Relaxed structures: P63/mmc Lu(0001) on P63mc AlN(0001)A

3 cells of Lu(0001) on 4 of AlN(0001)A, with [01-10] along [11-20]; the film is strained by +2.3% and +2.3% in the plane and −1.2% along its normal. The learned potential PET-MAD placed the film on the substrate, for up to three pairs of terminations. DFT then relaxed up to 6 Å on each side of the interface, with the rest of the substrate held and the rest of the film rigid, and the same atoms of each slab alone.

The interface (Al36Lu15N36), relaxed in r2SCAN+rVV10:
87
Lattice="6.2031 0 0 -3.1016 5.3721 0 0 0 48" pbc="T T F"
Al -1.546 2.681 6.876
N 4.655 1.018 7.72
N -0.107 3.517 7.721
N 3.211 3.513 7.723
N 1.551 0.893 7.959
Al 1.553 4.474 8.123
Al 0.09 1.737 8.479
Al 3.015 1.736 8.479
Al -1.551 4.574 8.478
N 1.552 4.478 10.138
N -0.014 1.797 10.342
N 3.109 1.798 10.342
N -1.55 4.465 10.34
Al 1.548 0.896 10.894
Al 4.65 0.883 10.878
Al 0.013 3.588 10.876
Al 3.09 3.588 10.878
N 1.551 0.895 12.771
N 4.652 0.895 12.771
N 0 3.581 12.771
N 3.102 3.581 12.771
Al 0 1.791 13.36
Al 3.102 1.791 13.36
Al -1.551 4.477 13.36
Al 1.551 4.477 13.36
N 0 1.791 15.257
N 3.102 1.791 15.257
N -1.551 4.477 15.257
N 1.551 4.477 15.257
Al 1.551 0.895 15.846
Al 4.652 0.895 15.846
Al 0 3.581 15.846
Al 3.102 3.581 15.846
N 1.551 0.895 17.743
N 4.652 0.895 17.743
N 0 3.581 17.743
N 3.102 3.581 17.743
Al 0 1.791 18.332
Al 3.102 1.791 18.332
Al -1.551 4.477 18.332
Al 1.551 4.477 18.332
N 0 1.791 20.229
N 3.102 1.791 20.229
N -1.551 4.477 20.229
N 1.551 4.477 20.229
Al 1.551 0.895 20.818
Al 4.652 0.895 20.818
Al 0 3.581 20.818
Al 3.102 3.581 20.818
N 1.551 0.895 22.715
N 4.652 0.895 22.715
N 0 3.581 22.715
N 3.102 3.581 22.715
Al -0.002 1.792 23.307
Al 3.104 1.792 23.307
Al -1.55 4.474 23.307
Al 1.551 4.477 23.305
N -0.003 1.791 25.205
N 3.103 1.795 25.205
N -1.548 4.476 25.204
N 1.551 4.478 25.194
Al 1.551 0.896 25.76
Al 4.65 0.884 25.806
Al 0.012 3.587 25.806
Al 3.093 3.591 25.806
N 1.552 0.897 27.666
N 4.646 0.92 27.69
N -0.015 3.566 27.69
N 3.125 3.579 27.689
Al -0.002 1.785 28.227
Al 3.097 1.8 28.228
Al -1.542 4.48 28.228
Lu 1.552 4.479 28.919
Lu 1.553 0.899 30.715
Lu -1.548 2.689 30.726
Lu 5.639 0.836 33.318
Lu 2.554 2.728 33.329
Lu -0.475 4.463 33.332
Lu 1.545 0.895 35.996
Lu 4.646 2.685 35.996
Lu 1.545 4.476 35.996
Lu 5.679 0.89 38.668
Lu 2.577 2.68 38.668
Lu -0.524 4.471 38.668
Lu 1.542 0.88 41.262
Lu 4.644 2.671 41.262
Lu 1.542 4.462 41.262

The strained slab of P63/mmc Lu(0001) alone (Lu15), relaxed in r2SCAN+rVV10:
15
Lattice="6.2031 0 0 -3.1016 5.3721 0 0 0 24" pbc="T T F"
Lu 1.545 0.905 6.666
Lu -1.557 2.696 6.666
Lu 1.545 4.486 6.666
Lu -0.519 0.913 9.3
Lu 2.583 2.704 9.3
Lu -0.519 4.495 9.3
Lu 1.551 0.918 12
Lu -1.55 2.709 12
Lu 1.551 4.5 12
Lu -0.518 0.913 14.672
Lu 2.584 2.704 14.672
Lu -0.518 4.495 14.672
Lu 1.549 0.904 17.266
Lu -1.553 2.694 17.266
Lu 1.549 4.485 17.266

The interface (Al36Lu15N36), relaxed in r2SCAN+rVV10:
87
Lattice="6.2031 0 0 -3.1016 5.3721 0 0 0 48" pbc="T T F"
N 1.55 0.866 7.07
N -0.026 3.592 7.07
N 3.122 3.594 7.067
Al -1.552 4.475 7.517
Al 0.213 1.912 7.603
Al 2.885 1.915 7.602
Al 1.548 4.227 7.602
N -0.023 1.776 9.457
N 3.123 1.777 9.456
N -1.551 4.476 9.485
N 1.55 4.501 9.456
Al 1.55 0.866 10.031
Al -0.026 3.595 10.031
Al 3.126 3.595 10.031
Al 4.651 0.894 10.057
N 1.551 0.895 11.928
N 4.652 0.895 11.928
N 0 3.581 11.928
N 3.102 3.581 11.928
Al 0 1.791 12.517
Al 3.102 1.791 12.517
Al -1.551 4.477 12.517
Al 1.551 4.477 12.517
N 0 1.791 14.414
N 3.102 1.791 14.414
N -1.551 4.477 14.414
N 1.551 4.477 14.414
Al 1.551 0.895 15.003
Al 4.652 0.895 15.003
Al 0 3.581 15.003
Al 3.102 3.581 15.003
N 1.551 0.895 16.9
N 4.652 0.895 16.9
N 0 3.581 16.9
N 3.102 3.581 16.9
Al 0 1.791 17.489
Al 3.102 1.791 17.489
Al -1.551 4.477 17.489
Al 1.551 4.477 17.489
N 0 1.791 19.386
N 3.102 1.791 19.386
N -1.551 4.477 19.386
N 1.551 4.477 19.386
Al 1.551 0.895 19.974
Al 4.652 0.895 19.974
Al 0 3.581 19.974
Al 3.102 3.581 19.974
N 1.551 0.895 21.872
N 4.652 0.895 21.872
N 0 3.581 21.872
N 3.102 3.581 21.872
Al 0 1.791 22.46
Al 3.102 1.791 22.46
Al -1.551 4.477 22.46
Al 1.551 4.477 22.46
N 0.001 1.791 24.36
N 3.109 1.784 24.365
N -1.548 4.487 24.364
N 1.54 4.474 24.363
Al 3.101 3.582 24.916
Al 1.55 0.908 24.953
Al 4.665 0.89 24.953
Al -0.01 3.574 24.954
N 3.099 3.583 26.797
N 1.552 0.93 26.869
N 4.684 0.878 26.868
N -0.031 3.564 26.869
Al 3.146 1.801 27.424
Al 1.534 4.437 27.436
Al -1.581 4.509 27.43
Al 0.002 1.791 27.544
N 0.012 1.791 29.462
Lu 5.218 0.093 30.294
Lu 1.988 1.776 30.289
Lu -0.945 3.517 30.287
Lu 3.114 0.003 33.094
Lu 3.117 3.582 33.079
Lu 0.017 1.796 33.167
Lu 5.187 0.006 35.808
Lu 2.086 1.797 35.808
Lu -1.016 3.587 35.808
Lu 3.119 0.001 38.48
Lu 0.017 1.792 38.48
Lu 3.119 3.582 38.48
Lu 2.083 1.782 41.074
Lu -1.018 3.573 41.074
Lu 2.083 5.364 41.074
